Relaxed crystal structures

SnVO2 (C2/m), relaxed in r2SCAN+U:
{"group": "C2/m", "cell": {"a": 5.443, "b": 3.035, "c": 6.818, "beta": 104.51}, "sites": [["Sn", "2a", 0, 0, 0], ["V", "2d", 0, 0.5, 0.5], ["O", "4i", 0.1124, 0, 0.347]]}
